Relaxed structures: Pnma MoO3(100) on Fd-3m ZnGa2O4(100)

5 cells of MoO3(100) on 2 of ZnGa2O4(100), with [012] along [001]; the film is strained by +0.9% and −4.6% in the plane and +1.8% along its normal. The learned potential PET-MAD placed the film on the substrate, for up to three pairs of terminations. DFT then relaxed up to 6 Å on each side of the interface, with the rest of the substrate held and the rest of the film rigid, and the same atoms of each slab alone.

The strained slab of Pnma MoO3(100) alone (30 Mo and 90 O atoms), relaxed in r2SCAN+rVV10:
120
Lattice="5.8848 5.8848 0 -5.8848 5.8848 0 0 0 33.6" pbc="T T F"
O -1.006 3.603 6.755
O 2.524 4.78 6.756
O -5.715 5.957 6.755
O -2.183 7.134 6.755
O 1.346 8.31 6.756
Mo -0.955 3.629 8.418
Mo 2.576 4.806 8.418
Mo -5.663 5.983 8.418
Mo -2.132 7.16 8.418
Mo 1.399 8.336 8.418
O -2.847 3.094 8.745
O 0.684 4.27 8.746
O 4.214 5.448 8.746
O -4.024 6.624 8.745
O -0.493 7.801 8.747
O -0.544 1.86 8.934
O 2.987 3.037 8.934
O -1.721 5.391 8.934
O 1.81 6.568 8.934
O 0.634 10.099 8.934
O 0.075 0.104 10.893
O -1.104 3.634 10.892
O 2.428 4.811 10.893
O -2.28 7.165 10.892
O 1.251 8.342 10.893
O 1.179 2.469 11.075
O -3.529 4.824 11.075
O 0.001 6.001 11.075
O 3.532 7.178 11.075
O -1.175 9.531 11.075
Mo -0.663 1.766 11.405
Mo 2.867 2.942 11.405
Mo -1.841 5.296 11.405
Mo 1.69 6.473 11.405
Mo 0.514 10.004 11.405
O -0.604 1.781 13.071
O 2.927 2.958 13.071
O -1.781 5.312 13.071
O 1.75 6.489 13.071
O 0.573 10.019 13.071
O -2.962 2.963 13.694
O 0.569 4.14 13.694
O 4.1 5.317 13.694
O -4.138 6.494 13.694
O -0.608 7.671 13.694
Mo 0.53 4.123 15.367
Mo 4.061 5.3 15.367
Mo -4.178 6.477 15.367
Mo -0.647 7.654 15.367
Mo 2.884 8.831 15.367
O -1.107 3.533 15.692
O 2.424 4.71 15.692
O -5.815 5.887 15.692
O -2.284 7.064 15.692
O 1.247 8.241 15.692
O 1.298 2.394 15.879
O -3.41 4.748 15.879
O 0.121 5.925 15.879
O 3.652 7.102 15.879
O -1.056 9.456 15.879
O -2.821 2.989 17.811
O 0.71 4.166 17.811
O 4.241 5.343 17.811
O -3.998 6.52 17.811
O -0.467 7.697 17.811
O -0.41 1.843 17.999
O -1.587 5.374 17.999
O 1.944 6.551 17.999
O -2.764 8.905 17.999
O 0.767 10.082 17.999
Mo 1.479 2.447 18.324
Mo -3.229 4.801 18.324
Mo 0.301 5.978 18.324
Mo 3.832 7.155 18.324
Mo -0.875 9.509 18.324
O 1.427 2.43 19.993
O -3.28 4.784 19.993
O 0.251 5.96 19.993
O 3.781 7.137 19.993
O -0.926 9.491 19.993
O -0.927 3.609 20.633
O 2.604 4.786 20.633
O -5.635 5.963 20.633
O -2.104 7.14 20.633
O 1.427 8.317 20.633
Mo -0.873 3.624 22.301
Mo 2.658 4.801 22.301
Mo -5.581 5.978 22.301
Mo -2.05 7.155 22.301
Mo 1.481 8.332 22.301
O -2.74 2.991 22.632
O 0.791 4.168 22.632
O 4.322 5.345 22.632
O -3.917 6.522 22.632
O -0.386 7.699 22.632
O -0.445 1.8 22.801
O -1.622 5.331 22.801
O 1.909 6.508 22.801
O -2.799 8.862 22.801
O 0.732 10.039 22.801
O -1.004 3.573 24.766
O 2.527 4.75 24.766
O -5.712 5.927 24.766
O -2.181 7.104 24.766
O 1.35 8.281 24.766
O 1.301 2.355 24.957
O -3.407 4.709 24.957
O 0.124 5.886 24.957
O 3.655 7.063 24.957
O -1.053 9.417 24.957
Mo -0.579 1.788 25.285
Mo 2.952 2.965 25.285
Mo -1.756 5.319 25.285
Mo 1.775 6.496 25.285
Mo 0.598 10.027 25.285
O -0.53 1.815 26.947
O -1.707 5.346 26.947
O 1.824 6.523 26.947
O -2.884 8.877 26.947
O 0.647 10.054 26.947

The interface (36 Ga, 30 Mo, 162 O and 18 Zn atoms), relaxed in r2SCAN+rVV10:
246
Lattice="5.8848 5.8848 0 -5.8848 5.8848 0 0 0 56" pbc="T T F"
O 1.332 3.342 7.208
O 1.332 9.227 7.208
O -1.476 5.254 7.597
O 4.409 5.254 7.597
Ga -0.07 4.226 7.68
Ga -0.07 10.111 7.68
Zn 2.412 2.984 8.676
Zn 2.412 8.868 8.676
Ga -1.542 5.882 9.397
Ga 4.343 5.882 9.397
O -0.055 1.241 9.526
O -0.055 7.126 9.526
O 0.041 4.487 9.613
O -3.038 7.221 9.614
O 2.846 7.221 9.614
O 0.041 10.371 9.613
O -3.064 4.586 9.752
O 2.821 4.586 9.752
Ga -4.55 5.909 9.842
Ga 1.335 5.909 9.842
Zn -0.014 2.815 10.679
Zn -0.014 8.7 10.679
O -1.639 5.894 11.558
O 4.246 5.894 11.558
Ga -2.931 4.426 11.71
Ga 2.954 4.426 11.71
O -4.287 5.915 11.72
O 1.597 5.915 11.72
Ga -2.916 7.355 11.709
Ga 2.969 7.355 11.709
O -1.614 2.94 11.794
O 1.618 2.926 11.794
O -1.614 8.825 11.794
O 1.618 8.811 11.794
Zn -0.081 5.884 12.754
Zn 5.804 5.884 12.754
O -2.942 4.279 13.689
O 2.942 4.279 13.689
O -2.942 7.49 13.689
O 2.942 7.49 13.689
Ga -1.471 2.942 13.784
Ga 1.471 2.942 13.784
Ga -1.471 8.827 13.784
Ga 1.471 8.827 13.784
O 0 1.605 13.879
O 0 4.279 13.879
O 0 7.49 13.879
O 0 10.164 13.879
Zn -2.942 5.885 14.824
Zn 2.942 5.885 14.824
O -1.337 2.942 15.77
O 1.337 2.942 15.77
O -1.337 8.827 15.77
O 1.337 8.827 15.77
Ga 0 1.471 15.865
Ga 0 4.414 15.865
Ga 0 7.356 15.865
Ga 0 10.298 15.865
O -4.548 5.885 15.96
O -1.337 5.885 15.96
O 1.337 5.885 15.96
O 4.548 5.885 15.96
Zn -2.942 2.942 16.905
Zn 2.942 2.942 16.905
O 0 1.337 17.85
O 0 4.548 17.85
Ga -4.414 5.885 17.945
Ga -1.471 5.885 17.945
Ga 1.471 5.885 17.945
Ga 4.414 5.885 17.945
O 0 7.222 17.85
O 0 10.433 17.85
O -2.942 4.548 18.04
O 2.942 4.548 18.04
O -2.942 7.222 18.04
O 2.942 7.222 18.04
Zn 0 2.942 18.985
Zn 0 8.827 18.985
O -4.279 5.885 19.931
O -1.605 5.885 19.931
O 1.605 5.885 19.931
O 4.279 5.885 19.931
Ga -2.942 4.414 20.026
Ga 2.942 4.414 20.026
Ga -2.942 7.356 20.026
Ga 2.942 7.356 20.026
O -1.605 2.942 20.121
O 1.605 2.942 20.121
O -1.605 8.827 20.121
O 1.606 8.827 20.121
Zn 0 5.805 21.058
Zn -0.001 11.694 21.059
O -2.944 4.267 22.012
O 2.944 4.277 22.023
O -2.927 7.513 22.012
O 2.955 7.491 22.017
O -0.026 1.601 22.089
Ga -1.474 2.96 22.098
Ga 1.458 2.963 22.103
O -0.025 7.48 22.089
Ga 1.462 8.832 22.101
Ga -1.463 8.859 22.1
O -0.015 4.245 22.256
O 0.002 10.134 22.252
Zn -2.83 5.875 23.108
Zn 3.046 5.865 23.172
Ga -0.033 1.347 23.965
Ga -0.015 7.215 23.967
O 1.289 2.836 24.06
O 1.311 8.694 24.056
O -1.358 2.842 24.174
O -4.485 5.948 24.195
O 1.382 5.911 24.248
O -1.324 8.742 24.18
O 4.657 5.828 24.286
O -1.27 5.854 24.26
Ga -0.044 4.352 24.403
Ga 0.021 10.227 24.408
Zn 2.901 8.245 25.145
Zn -2.968 8.295 25.085
Ga -4.189 5.836 26.111
O 0.446 4.417 26.213
Ga 1.563 5.763 26.239
O 0.684 10.302 26.2
O -3.3 7.242 26.576
O 2.539 7.151 26.59
O 0.401 1.735 28.437
O -2.779 3.1 28.485
O 1.814 5.262 28.492
O -1.558 6.356 28.495
O -0.755 9.97 28.481
Mo 0.508 1.775 30.095
Mo -2.965 2.987 30.13
Mo -1.788 6.484 30.133
Mo -0.655 10.012 30.135
Mo 1.739 5.3 30.173
O -3.46 7.094 30.267
O 1.246 9.467 30.371
O -1.094 2.416 30.543
O 0.115 5.912 30.516
O 1.322 3.508 30.629
O 3.612 4.756 30.562
O -5.757 5.882 30.629
O 2.501 7.077 30.598
O -2.216 4.722 30.706
O -1.044 8.222 30.663
O 0.717 1.771 32.602
O -2.85 2.957 32.604
O 1.878 5.308 32.593
O -1.667 6.489 32.599
O -0.466 10.01 32.607
O -0.407 4.123 32.786
O -3.941 5.305 32.781
O 4.303 6.491 32.777
O 0.766 7.644 32.775
O -2.756 8.842 32.781
Mo 1.45 3.449 33.11
Mo -2.08 4.636 33.109
Mo -5.614 5.811 33.11
Mo 2.627 6.993 33.11
Mo -0.903 8.166 33.11
O 1.389 3.474 34.776
O -2.142 4.651 34.776
O -5.672 5.828 34.776
O 2.566 7.005 34.776
O -0.965 8.182 34.776
O -0.961 2.302 35.4
O 3.747 4.656 35.4
O 0.216 5.833 35.4
O -3.314 7.01 35.4
O 1.393 9.364 35.4
Mo -0.921 2.285 37.072
Mo 3.787 4.639 37.072
Mo 0.256 5.816 37.072
Mo -3.275 6.993 37.072
Mo 1.433 9.347 37.072
O 0.715 1.695 37.397
O -2.815 2.872 37.397
O 1.892 5.226 37.397
O -1.638 6.403 37.397
O -0.461 9.934 37.397
O -0.512 4.087 37.584
O -4.043 5.264 37.584
O 4.196 6.441 37.584
O 0.665 7.618 37.584
O -2.866 8.795 37.584
O -1.101 2.329 39.517
O 3.606 4.683 39.517
O 0.076 5.86 39.517
O -3.455 7.037 39.517
O 1.253 9.391 39.517
O 1.196 3.537 39.704
O -2.335 4.714 39.704
O -5.866 5.891 39.704
O 2.373 7.068 39.704
O -1.158 8.245 39.704
Mo 2.838 2.964 40.029
Mo -0.693 4.141 40.029
Mo -4.224 5.318 40.029
Mo 4.015 6.495 40.029
Mo 0.484 7.672 40.029
O 2.889 2.946 41.699
O -0.642 4.123 41.699
O -4.173 5.3 41.699
O 4.066 6.477 41.699
O 0.535 7.654 41.699
O 0.536 1.772 42.339
O 1.713 5.303 42.339
O -1.818 6.48 42.339
O 2.89 8.834 42.339
O -0.641 10.011 42.339
Mo 0.482 1.786 44.006
Mo 1.659 5.317 44.006
Mo -1.872 6.494 44.006
Mo 2.836 8.848 44.006
Mo -0.695 10.025 44.006
O -1.182 2.33 44.337
O 3.526 4.684 44.337
O -0.005 5.861 44.337
O -3.536 7.038 44.337
O 1.172 9.392 44.337
O 1.231 3.494 44.506
O -2.3 4.67 44.506
O -5.831 5.848 44.506
O 2.408 7.024 44.506
O -1.123 8.201 44.506
O 0.613 1.736 46.471
O 1.79 5.267 46.471
O -1.741 6.444 46.471
O 2.967 8.797 46.471
O -0.564 9.975 46.471
O -0.515 4.049 46.663
O -4.046 5.226 46.663
O 4.192 6.403 46.663
O 0.662 7.58 46.663
O -2.869 8.757 46.663
Mo 1.365 3.482 46.99
Mo -2.166 4.658 46.99
Mo -5.697 5.835 46.99
Mo 2.542 7.012 46.99
Mo -0.989 8.189 46.99
O 1.315 3.509 48.652
O -2.215 4.686 48.652
O -5.746 5.862 48.652
O 2.492 7.04 48.652
O -1.039 8.216 48.652
